Relaxed structures from a DFT study of interstitial O in a stack of amorphous Ta2O5 between TiN(001) electrodes

They can include metastable forms and reference structures, such as a clean host or a free molecule. Learned potentials proposed many of the starting structures, and made any amorphous part.

A periodic cell (N65O101Ta40Ti65), relaxed in r2SCAN:
271
Lattice="10.79 0 0 0 10.79 0 -0.1678 -0.109 26.7477" pbc="T T T"
Ti 10.092 0.845 0.028
N 1.402 1.332 0.005
N 3.058 3.795 0.01
Ti 5.118 4.231 0.021
N 7.2 4.643 0.048
N 0.573 5.466 0.033
Ti 6.691 6.636 0.045
Ti 0.142 7.544 0.045
Ti 8.462 9.261 0.021
Ti 5.963 0.049 0.066
N 8.033 0.475 0.058
Ti 7.631 2.558 0.065
N 4.707 6.278 0.063
Ti 4.251 8.399 0.086
Ti 1.773 10.115 0.072
N 3.868 10.457 0.115
Ti 9.69 3.004 2.027
Ti 8.874 7.095 2.007
Ti 6.347 8.807 2.038
N 10.103 0.904 2.106
Ti 1.397 1.324 2.141
N 3.465 1.734 2.104
Ti 5.548 2.119 2.095
N 7.612 2.553 2.122
N 0.982 3.396 2.076
Ti 3.044 3.799 2.135
N 5.129 4.209 2.099
Ti 7.208 4.62 2.123
N 9.281 5.051 2.091
Ti 0.565 5.466 2.093
N 2.633 5.871 2.086
Ti 4.703 6.278 2.143
N 6.781 6.71 2.059
N 0.148 7.543 2.11
Ti 2.214 7.95 2.091
N 4.284 8.373 2.121
N 8.443 9.191 2.069
Ti 10.511 9.622 2.102
N 1.794 10.037 2.123
N 5.957 0.07 2.15
Ti 8.035 0.487 2.154
Ti 3.866 10.464 2.162
N 8.029 0.478 4.243
Ti 10.103 0.888 4.238
N 1.385 1.315 4.225
N 5.54 2.133 4.236
Ti 7.619 2.55 4.209
N 9.691 2.974 4.186
Ti 0.966 3.384 4.217
N 3.046 3.801 4.21
Ti 5.123 4.209 4.22
N 7.21 4.634 4.196
N 0.558 5.469 4.234
Ti 2.636 5.883 4.226
N 4.716 6.301 4.204
Ti 6.795 6.73 4.164
N 8.863 7.124 4.178
Ti 0.127 7.551 4.186
N 2.22 7.956 4.215
Ti 4.311 8.369 4.184
N 6.373 8.782 4.225
Ti 8.443 9.193 4.194
Ti 1.789 10.028 4.214
Ti 5.959 0.056 4.279
Ti 3.471 1.73 4.271
Ti 9.282 5.053 4.254
N 10.512 9.611 4.259
N 3.877 10.442 4.278
Ti 8.015 0.456 6.339
Ti 1.386 1.316 6.311
N 7.617 2.547 6.349
Ti 9.677 2.98 6.314
N 0.959 3.395 6.35
Ti 3.02 3.807 6.29
N 5.122 4.223 6.304
Ti 7.214 4.638 6.269
N 9.271 5.055 6.308
N 2.64 5.884 6.328
Ti 4.75 6.35 6.26
N 6.801 6.717 6.322
Ti 8.837 7.126 6.325
N 0.147 7.537 6.336
Ti 2.245 7.968 6.329
N 1.801 10.028 6.335
N 5.956 0.046 6.405
N 10.097 0.889 6.366
N 3.462 1.728 6.357
Ti 5.552 2.116 6.374
Ti 0.548 5.486 6.376
N 4.302 8.369 6.351
Ti 6.354 8.781 6.395
N 8.432 9.187 6.381
Ti 3.897 10.403 6.394
Ti 10.52 9.576 6.45
Ti 5.143 4.293 8.32
N 7.199 4.622 8.309
N 4.819 6.273 8.277
N 1.378 1.331 8.41
Ti 3.348 1.868 8.39
N 9.682 2.966 8.416
Ti 0.931 3.337 8.444
N 3.018 3.834 8.38
Ti 9.203 5.022 8.357
Ti 2.692 5.853 8.378
N 8.854 7.119 8.399
N 2.238 7.973 8.358
Ti 1.773 10.018 8.427
Ti 6.067 0.008 8.495
N 8.03 0.481 8.472
Ti 10.077 0.943 8.46
N 5.526 2.18 8.488
Ti 7.691 2.579 8.461
Ti 0.149 7.529 8.464
N 6.349 8.736 8.513
N 10.498 9.618 8.484
N 0.578 5.452 8.631
Ti 6.825 6.686 8.603
Ti 8.423 9.153 8.561
N 3.871 10.425 8.578
Ti 4.223 8.048 8.949
O 3.398 6.481 10.15
O 3.51 1.744 10.439
O 4.804 4.153 10.412
O 9.216 5.056 10.35
O 5.747 0.351 10.518
O 7.426 2.773 10.459
O 6.924 6.253 10.483
Ta 10.643 9.492 10.545
O 1.799 10.009 10.527
Ta 5.632 2.35 10.577
O 0.737 3.417 10.601
O 0.17 7.489 10.589
Ta 3.652 10.629 10.579
O 10.369 0.802 10.673
Ta 0.369 5.541 10.743
O 8.647 9.234 10.731
O 4.336 8.759 10.79
Ta 3.838 5.331 11.626
O 1.927 5.487 11.807
Ta 7.975 5.457 11.81
Ta 0.341 2.073 11.907
O 5.386 2.117 12.474
O 6.282 4.646 12.468
O 10.178 5.236 12.472
O 4.609 6.764 12.508
O 8.229 7.145 12.54
O 10.358 9.42 12.583
O 4.263 10.628 12.58
O 1.461 0.793 12.685
Ta 8.365 9.024 12.738
O 6.343 9.282 12.849
Ta 4.345 8.615 12.864
O 9.669 2.503 13.02
O 2.456 8.862 13.005
O 8.01 0.237 13.139
O 3.631 4.106 13.166
Ta 6.028 0.545 13.302
O 1.172 3.43 13.445
O 8.283 4.608 13.874
Ta 1.138 9.995 13.887
Ta 10.312 4.255 14.175
O 7.041 2.206 14.29
Ta 6.44 4.175 14.315
O 10.375 0.308 14.592
O 8.737 8.683 14.577
Ta 8.799 1.261 14.735
O 4.454 8.239 14.707
Ta 2.752 3.891 14.84
O 5.94 5.958 14.84
O 5.477 0.104 15.004
O 10.132 6.044 15.003
O 0.546 8.518 14.97
O 2.158 10.578 15.341
O 4.862 3.587 15.399
O 3.267 5.644 15.41
O 9.478 2.939 15.545
O 0.894 4.186 15.682
O 2.83 2.241 15.818
Ta 9.893 7.672 15.773
O 7.871 0.274 15.997
Ta 4.652 6.846 15.986
O 7.134 4.178 16.443
O 8.115 7.339 16.74
Ta 2.199 0.846 16.948
Ta 6.079 10.598 16.859
O 0.51 1.611 16.983
O 5.425 8.74 17.022
O 5.834 1.691 17.282
Ta 10.432 3.378 17.34
Ta 5.552 3.497 17.342
O 3.289 7.38 17.322
O 5.671 5.918 17.439
O 4.093 -0.059 17.489
O 9.316 4.973 17.469
O -0.058 7.81 17.547
Ta 7.639 5.852 17.656
O 3.718 3.859 17.822
O 1.875 9.785 17.899
Ta 3.664 8.924 18.249
O 1.035 4.104 18.322
O 7.239 10.414 18.378
O 10.077 10.267 18.466
O 9.534 2.686 18.818
O 2.35 1.601 18.867
Ta 0.462 8.834 19.059
O 6.107 3.733 19.151
Ta 2.605 3.772 19.322
O 7.846 6.414 19.464
O 4.964 8.944 19.673
Ta 8.599 10.353 19.694
O 2.433 8.22 19.755
O 2.798 5.451 20.014
O 9.441 8.597 20.033
O 0.376 7.091 20.266
O 6.038 1.073 20.363
O 1.054 10.403 20.371
O 3.842 2.818 20.542
O 9.754 4.845 20.546
Ta 2.147 1.002 20.737
O 9.234 0.987 20.739
Ta 9.302 6.646 20.696
Ta 9.431 2.927 20.785
O 1.226 2.976 20.821
Ta 5.743 2.898 20.942
O 7.372 9.608 20.975
Ta 5.54 10.105 21.018
O 3.676 0.065 21.147
O 7.69 3.173 21.162
Ta 2.179 6.866 21.244
O 5.607 4.537 22.077
O 1.122 5.446 22.234
O 3.816 6.532 22.158
O 8.867 6.835 22.473
O 1.513 1.342 22.628
O 10.011 3.007 22.646
O 5.529 1.963 22.677
O 1.841 8.09 22.675
O 5.443 9.222 22.672
O 10.351 9.827 22.727
Ta 1.355 3.667 22.799
O 3.122 3.927 23.042
Ta 4.646 5.35 23.434
Ta 0.472 0.117 23.712
O 5.875 6.678 24.219
Ta 5.387 1.907 24.53
Ta 9.02 6.943 24.471
O 7.876 8.547 24.466
Ta 5.901 8.76 24.477
Ta 9.333 3.019 24.615
O 0.679 3.417 24.613
O 9.015 4.993 24.56
Ta 2.111 7.803 24.558
O 9.927 1.047 24.692
O 7.498 2.465 24.683
O 5.106 3.938 24.746
O 2.812 6.03 24.66
O 0.053 7.381 24.651
O 5.855 -0.041 24.756
O 3.576 1.583 24.77
O 3.962 8.442 24.755
O 1.608 9.805 24.763
N 8.676 7.028 26.591
N 6.158 8.647 26.624
Ti 3.256 1.598 26.672
N 5.395 2.017 26.725
N 9.533 2.881 26.659
Ti 0.897 3.324 26.702
Ti 9.091 4.959 26.704
Ti 2.529 5.704 26.74
N 2.04 7.848 26.695
N 10.329 9.516 26.733

A periodic cell (N65O101Ta40Ti65), relaxed in r2SCAN:
271
Lattice="10.79 0 0 0 10.79 0 -0.1678 -0.109 26.7477" pbc="T T T"
N 8.04 0.478 0.047
Ti 10.099 0.848 0.019
Ti 5.127 4.234 0.009
N 7.205 4.648 0.043
N 0.579 5.472 0.033
Ti 6.695 6.642 0.026
Ti 0.145 7.549 0.023
Ti 8.461 9.264 -0.001
Ti 5.964 0.048 0.064
Ti 7.639 2.562 0.056
N 4.713 6.282 0.059
Ti 4.262 8.398 0.074
Ti 1.786 10.115 0.064
N 3.874 10.459 0.101
Ti 9.696 3.01 2.008
Ti 8.879 7.106 1.976
Ti 6.355 8.803 2.039
N 5.965 0.076 2.128
Ti 8.045 0.494 2.136
N 10.111 0.913 2.093
Ti 1.401 1.327 2.125
N 3.471 1.741 2.078
Ti 5.556 2.133 2.095
N 7.62 2.563 2.109
N 0.988 3.404 2.063
Ti 3.051 3.802 2.118
N 5.137 4.219 2.09
Ti 7.215 4.637 2.118
N 9.284 5.059 2.088
Ti 0.565 5.478 2.1
N 2.642 5.88 2.072
Ti 4.711 6.287 2.127
N 6.788 6.717 2.062
N 0.152 7.55 2.109
Ti 2.217 7.96 2.076
N 4.29 8.378 2.129
N 8.449 9.198 2.061
Ti 10.516 9.623 2.09
N 1.799 10.043 2.111
Ti 3.872 10.473 2.142
Ti 5.971 0.069 4.229
N 8.039 0.491 4.216
Ti 10.112 0.906 4.221
N 1.394 1.325 4.206
Ti 3.474 1.741 4.226
N 5.549 2.15 4.217
Ti 7.639 2.564 4.189
N 9.698 2.988 4.175
Ti 0.966 3.394 4.207
N 3.057 3.812 4.188
Ti 5.137 4.23 4.207
N 7.214 4.645 4.197
Ti 9.285 5.065 4.245
N 0.565 5.477 4.207
Ti 2.645 5.889 4.197
N 4.72 6.308 4.194
Ti 6.802 6.738 4.196
N 8.868 7.132 4.185
Ti 0.133 7.556 4.226
N 2.223 7.964 4.199
Ti 4.309 8.379 4.223
N 6.382 8.793 4.197
Ti 8.457 9.201 4.204
N 10.522 9.622 4.245
Ti 1.792 10.034 4.189
N 3.883 10.456 4.248
N 5.963 0.079 6.346
Ti 8.033 0.488 6.302
N 10.112 0.91 6.345
Ti 1.395 1.314 6.285
N 3.468 1.748 6.329
Ti 5.556 2.156 6.331
N 7.63 2.566 6.333
Ti 9.695 2.991 6.312
N 0.971 3.4 6.329
Ti 3.044 3.801 6.256
N 5.132 4.238 6.301
Ti 7.23 4.639 6.276
N 9.292 5.059 6.331
Ti 0.564 5.49 6.308
N 2.646 5.892 6.3
Ti 4.727 6.32 6.268
N 6.792 6.726 6.305
N 0.158 7.545 6.335
Ti 2.221 7.972 6.306
Ti 6.382 8.811 6.321
N 1.809 10.038 6.31
Ti 8.869 7.138 6.362
N 4.305 8.381 6.36
N 8.455 9.211 6.351
Ti 10.54 9.604 6.439
Ti 3.884 10.459 6.36
N 3.037 3.81 8.306
Ti 5.137 4.324 8.348
N 7.206 4.642 8.336
Ti 6.059 0.045 8.437
N 8.049 0.499 8.432
Ti 10.111 0.973 8.443
N 1.39 1.344 8.393
Ti 3.343 1.858 8.384
N 5.537 2.199 8.436
N 9.707 2.986 8.436
Ti 0.955 3.396 8.399
Ti 9.262 4.969 8.394
Ti 2.706 5.863 8.383
N 4.713 6.309 8.4
Ti 6.71 6.723 8.399
Ti 0.274 7.49 8.411
N 2.244 7.95 8.395
N 6.376 8.804 8.422
Ti 8.372 9.257 8.437
Ti 1.794 10.039 8.406
Ti 7.71 2.577 8.472
N 0.609 5.461 8.508
N 8.861 7.135 8.502
Ti 4.31 8.296 8.482
N 10.514 9.603 8.524
N 3.885 10.47 8.472
O 2.696 5.633 10.313
O 6.846 6.599 10.348
O 5.761 0.297 10.402
O 3.549 1.703 10.372
O 7.446 2.619 10.389
O 4.838 4.124 10.404
O 9.504 5.242 10.397
O 1.819 9.998 10.515
Ta 3.723 10.543 10.507
Ta 5.64 2.319 10.554
Ta 8.608 6.906 10.603
O 0.185 7.448 10.583
O 4.282 8.688 10.638
O 8.695 9.002 10.631
Ta 10.694 9.647 10.565
O 10.366 0.813 10.672
O 0.865 3.51 10.729
Ta 0.827 5.547 11.036
Ta 3.902 5.043 11.9
Ta 0.35 2.138 12.024
O 4.523 6.746 12.303
O 5.404 1.997 12.4
O 2.084 5.627 12.512
O 8.422 7.18 12.503
O 4.285 10.557 12.493
O 10.525 5.292 12.621
O 10.307 9.419 12.564
O 1.404 0.74 12.662
O 5.747 4.581 12.734
Ta 4.297 8.549 12.779
O 6.342 9.221 12.873
O 9.593 2.506 13.003
O 2.417 8.855 12.998
Ta 8.364 8.988 12.96
O 7.988 0.227 13.116
O 3.46 3.655 13.161
Ta 6.024 0.49 13.317
O 1.079 3.235 13.576
Ta 1.113 9.988 13.92
O 8.325 4.567 14.012
Ta 10.231 4.332 14.183
O 7 2.199 14.277
Ta 6.516 4.248 14.339
O 10.333 0.309 14.57
O 4.423 8.188 14.62
Ta 8.764 1.302 14.729
O 8.661 8.685 14.733
Ta 2.675 3.845 14.874
O 5.409 0.092 15.008
O 6.09 6.059 14.953
O 0.458 8.558 15.02
O 10.08 6.074 15.126
O 3.321 5.617 15.306
O 2.143 10.596 15.343
O 4.893 3.64 15.436
O 9.466 2.876 15.625
O 0.858 4.22 15.715
O 2.836 2.26 15.906
Ta 4.664 6.837 15.944
Ta 9.897 7.661 15.94
O 7.825 0.274 15.968
O 7.16 4.177 16.596
Ta 6.063 10.6 16.847
O 8.132 7.391 16.898
Ta 2.165 0.831 16.99
O 0.507 1.61 17.035
O 5.405 8.735 16.978
O 5.816 1.679 17.299
Ta 5.527 3.489 17.318
O 3.279 7.369 17.287
Ta 10.391 3.415 17.352
O 9.318 5.012 17.543
O 5.644 5.944 17.492
O 4.083 10.714 17.499
O 0.037 7.729 17.632
Ta 7.589 5.862 17.729
O 3.707 3.893 17.857
O 1.873 9.764 17.915
Ta 3.671 8.899 18.222
O 1.028 4.075 18.357
O 7.241 10.392 18.365
O 10.09 10.22 18.457
O 9.5 2.692 18.831
O 2.358 1.586 18.896
Ta 0.486 8.826 19.126
O 6.057 3.729 19.185
Ta 2.597 3.752 19.336
O 7.803 6.368 19.556
O 4.976 8.933 19.653
Ta 8.599 10.33 19.673
O 2.454 8.194 19.765
O 9.429 8.565 20.024
O 2.792 5.421 20.068
O 6.013 1.059 20.335
O 0.382 7.1 20.338
O 1.073 10.393 20.392
O 3.81 2.77 20.586
O 9.761 4.827 20.586
O 9.248 0.959 20.723
Ta 9.297 6.624 20.727
Ta 2.173 0.998 20.77
Ta 9.424 2.9 20.785
Ta 5.733 2.89 20.907
O 1.211 2.958 20.852
O 7.382 9.612 20.977
Ta 5.545 10.094 20.996
O 3.684 0.034 21.186
O 7.686 3.131 21.182
Ta 2.197 6.861 21.252
O 5.602 4.516 22.079
O 3.839 6.54 22.178
O 1.122 5.452 22.27
O 8.85 6.829 22.496
O 1.524 1.321 22.651
O 5.535 1.926 22.668
O 10.012 2.986 22.659
O 1.865 8.098 22.679
O 5.465 9.203 22.663
O 10.352 9.812 22.733
Ta 1.355 3.675 22.8
O 3.126 3.931 23.055
Ta 4.652 5.336 23.43
Ta 0.468 0.106 23.72
O 5.9 6.67 24.238
Ta 5.404 1.899 24.501
Ta 9.015 6.947 24.483
O 7.888 8.562 24.477
Ta 5.902 8.747 24.455
Ta 9.336 3.019 24.603
O 0.677 3.421 24.617
O 9.017 4.989 24.572
O 0.056 7.38 24.645
Ta 2.11 7.799 24.555
O 9.922 1.049 24.692
O 7.498 2.465 24.677
O 5.12 3.925 24.746
O 2.813 6.029 24.668
O 5.858 -0.048 24.759
O 3.587 1.585 24.767
O 3.971 8.436 24.75
O 1.616 9.801 24.763
N 9.535 2.89 26.644
N 8.682 7.03 26.598
N 6.163 8.652 26.619
N 1.238 1.229 26.739
Ti 3.261 1.608 26.65
N 5.404 2.018 26.722
Ti 0.895 3.326 26.685
N 2.896 3.691 26.743
Ti 9.098 4.969 26.714
Ti 2.532 5.712 26.736
N 2.048 7.851 26.695
N 10.332 9.517 26.725

A periodic cell (N65O100Ta40Ti65), relaxed in r2SCAN:
270
Lattice="10.79 0 0 0 10.79 0 -0.1678 -0.109 26.7477" pbc="T T T"
Ti 10.087 0.866 0.042
N 1.399 1.356 0.017
N 3.056 3.821 0.022
Ti 5.115 4.254 0.029
N 0.567 5.488 0.045
Ti 2.7 5.843 0.007
Ti 8.455 9.283 0.033
N 10.492 9.648 -0.002
Ti 5.961 0.071 0.086
N 8.03 0.499 0.072
Ti 7.63 2.587 0.078
N 7.195 4.668 0.065
N 4.704 6.306 0.078
Ti 6.687 6.661 0.068
Ti 0.139 7.57 0.057
Ti 4.247 8.423 0.083
Ti 1.777 10.134 0.081
N 3.864 10.479 0.124
Ti 9.685 3.035 2.031
Ti 8.865 7.125 2.023
N 10.099 0.935 2.118
N 3.46 1.763 2.11
Ti 5.542 2.157 2.113
N 7.608 2.583 2.14
N 0.976 3.425 2.085
Ti 3.038 3.824 2.149
N 5.125 4.242 2.119
Ti 7.206 4.652 2.143
N 9.273 5.08 2.107
Ti 0.557 5.496 2.112
N 2.63 5.902 2.095
N 6.775 6.74 2.081
N 0.144 7.571 2.119
Ti 2.218 7.982 2.094
Ti 6.338 8.831 2.053
N 8.438 9.221 2.084
Ti 10.506 9.648 2.116
N 1.79 10.066 2.133
N 5.953 0.101 2.163
Ti 8.03 0.516 2.167
Ti 1.392 1.351 2.153
Ti 4.697 6.308 2.151
N 4.282 8.401 2.155
Ti 3.864 10.495 2.17
Ti 10.091 0.929 4.248
N 1.38 1.349 4.234
Ti 7.615 2.59 4.229
N 9.682 3.011 4.206
Ti 0.952 3.416 4.232
N 3.042 3.836 4.218
Ti 5.122 4.251 4.249
N 7.198 4.672 4.223
N 0.547 5.503 4.241
Ti 2.631 5.914 4.231
N 4.71 6.333 4.232
Ti 6.779 6.758 4.178
N 8.853 7.157 4.198
Ti 0.124 7.586 4.193
N 2.21 7.99 4.22
N 6.371 8.816 4.235
Ti 8.435 9.227 4.221
Ti 1.782 10.062 4.221
Ti 5.96 0.099 4.277
N 8.024 0.516 4.259
Ti 3.469 1.768 4.269
N 5.536 2.174 4.257
Ti 9.274 5.085 4.275
Ti 4.309 8.406 4.268
N 10.507 9.646 4.268
N 3.874 10.48 4.284
Ti 1.373 1.344 6.316
Ti 3.016 3.835 6.289
N 5.109 4.265 6.34
Ti 7.207 4.688 6.307
N 2.629 5.922 6.31
Ti 4.734 6.363 6.315
Ti 8.823 7.158 6.349
N 0.131 7.573 6.342
Ti 2.222 7.998 6.331
N 1.796 10.063 6.337
N 5.959 0.098 6.411
Ti 8.02 0.513 6.353
N 10.092 0.933 6.383
N 3.454 1.773 6.369
Ti 5.553 2.174 6.401
N 7.612 2.599 6.38
Ti 9.663 3.021 6.352
N 0.945 3.429 6.359
N 9.264 5.093 6.364
Ti 0.522 5.525 6.365
N 6.781 6.756 6.357
N 4.3 8.408 6.399
Ti 6.377 8.822 6.388
N 8.437 9.233 6.39
Ti 3.883 10.478 6.404
Ti 10.518 9.614 6.458
N 3.002 3.848 8.341
N 7.177 4.674 8.345
Ti 2.647 5.91 8.349
N 1.375 1.367 8.412
Ti 3.33 1.894 8.416
Ti 0.917 3.384 8.443
Ti 5.089 4.365 8.374
Ti 9.212 5.092 8.414
N 8.843 7.156 8.424
N 2.216 7.982 8.39
Ti 1.778 10.038 8.427
Ti 6.094 0.098 8.512
N 8.037 0.539 8.491
Ti 10.077 0.991 8.484
N 5.524 2.241 8.526
Ti 7.687 2.653 8.503
N 9.674 3.019 8.481
N 4.714 6.342 8.454
Ti 0.159 7.547 8.468
Ti 4.327 8.305 8.506
N 6.384 8.804 8.514
Ti 8.398 9.178 8.54
N 10.494 9.645 8.498
N 3.882 10.5 8.527
N 0.517 5.474 8.582
Ti 6.796 6.718 8.686
O 2.533 5.781 10.261
O 3.511 1.718 10.443
O 5.769 0.385 10.508
O 7.404 2.941 10.521
O 4.673 4.161 10.507
O 7.04 6.228 10.467
Ta 10.68 9.494 10.548
O 1.818 10.022 10.515
Ta 3.695 10.579 10.532
O 10.389 0.811 10.649
Ta 5.602 2.423 10.616
O 0.879 3.461 10.639
O 0.23 7.501 10.601
O 4.286 8.678 10.672
O 8.678 9.217 10.717
Ta 0.577 5.58 10.783
Ta 3.535 5.16 11.811
Ta 8.061 5.313 11.758
Ta 0.386 2.058 11.893
O 10.058 5.011 12.228
O 4.499 6.626 12.333
O 1.745 5.583 12.432
O 5.392 2.035 12.485
O 6.391 4.529 12.484
O 8.324 7.028 12.482
O 4.289 10.529 12.533
O 10.381 9.368 12.572
O 1.466 0.742 12.659
Ta 4.337 8.512 12.716
Ta 8.379 8.903 12.687
O 6.366 9.169 12.748
O 9.677 2.425 12.974
O 2.469 8.799 12.967
O 8.027 0.135 13.129
Ta 6.052 0.442 13.241
O 3.614 3.848 13.184
O 1.165 3.29 13.478
O 8.363 4.566 13.927
Ta 1.168 9.953 13.862
Ta 10.339 4.2 14.142
O 7.083 2.148 14.26
Ta 6.521 4.104 14.324
O 8.773 8.594 14.542
O 10.404 0.248 14.575
O 4.514 8.13 14.569
Ta 8.823 1.189 14.694
O 5.999 5.904 14.815
O 10.258 6.035 14.822
Ta 2.75 3.833 14.896
O 5.522 0.022 14.954
O 0.584 8.517 15.004
O 2.196 10.575 15.302
O 4.908 3.555 15.399
O 3.327 5.59 15.365
O 9.545 2.877 15.494
O 0.913 4.158 15.679
Ta 9.936 7.599 15.717
O 2.862 2.222 15.894
Ta 4.714 6.819 15.926
O 7.896 0.228 15.982
O 7.184 4.106 16.463
O 8.153 7.295 16.689
Ta 6.097 10.555 16.822
Ta 2.198 0.778 16.953
O 0.514 1.553 16.984
O 5.442 8.687 16.951
O 5.832 1.641 17.255
Ta 10.438 3.332 17.322
Ta 5.571 3.456 17.336
O 3.33 7.324 17.272
O 9.385 4.969 17.366
O 5.723 5.877 17.404
O -0.044 7.744 17.525
O 4.104 10.666 17.46
Ta 7.683 5.812 17.613
O 3.746 3.856 17.832
O 1.882 9.727 17.869
Ta 3.679 8.862 18.215
O 1.049 4.031 18.306
O 10.078 10.211 18.434
O 7.236 10.368 18.358
O 9.503 2.695 18.799
O 2.371 1.556 18.864
Ta 0.461 8.775 19.026
O 6.114 3.675 19.155
Ta 2.618 3.73 19.319
O 7.885 6.364 19.424
O 4.972 8.901 19.641
O 2.437 8.168 19.723
Ta 8.604 10.31 19.666
O 2.774 5.404 20.027
O 9.447 8.557 20.016
O 0.378 7.055 20.259
O 1.057 10.359 20.348
O 6.041 1.04 20.381
O 3.846 2.784 20.549
O 9.761 4.811 20.551
Ta 2.145 0.955 20.731
O 9.243 0.957 20.696
Ta 9.309 6.613 20.692
O 1.224 2.94 20.818
Ta 9.434 2.894 20.784
Ta 5.746 2.876 20.95
O 7.377 9.561 20.943
Ta 5.545 10.068 20.996
O 3.677 0.017 21.132
O 7.697 3.137 21.178
Ta 2.181 6.847 21.241
O 5.607 4.524 22.075
O 3.825 6.526 22.139
O 1.117 5.427 22.235
O 8.869 6.821 22.471
O 1.523 1.315 22.626
O 10.011 2.978 22.648
O 5.525 1.959 22.692
O 1.837 8.066 22.674
O 5.462 9.233 22.673
O 10.343 9.832 22.736
Ta 1.358 3.651 22.791
O 3.123 3.924 23.044
Ta 4.645 5.35 23.43
Ta 0.46 0.125 23.722
O 5.86 6.692 24.214
Ta 5.391 1.919 24.541
Ta 9.019 6.956 24.469
O 7.872 8.551 24.463
Ta 5.895 8.77 24.486
Ta 9.334 3.03 24.625
O 0.678 3.423 24.611
O 9.014 5.004 24.57
Ta 2.11 7.814 24.567
O 9.918 1.058 24.708
O 7.493 2.484 24.695
O 2.82 6.045 24.658
O 0.045 7.398 24.659
O 3.958 8.463 24.749
O 5.85 -0.028 24.773
O 3.576 1.605 24.787
O 5.106 3.953 24.756
O 1.601 9.817 24.767
N 8.675 7.05 26.596
N 6.159 8.672 26.638
Ti 3.25 1.627 26.681
N 5.393 2.04 26.742
N 9.53 2.904 26.669
Ti 0.887 3.35 26.706
Ti 9.09 4.981 26.714
N 2.037 7.868 26.705
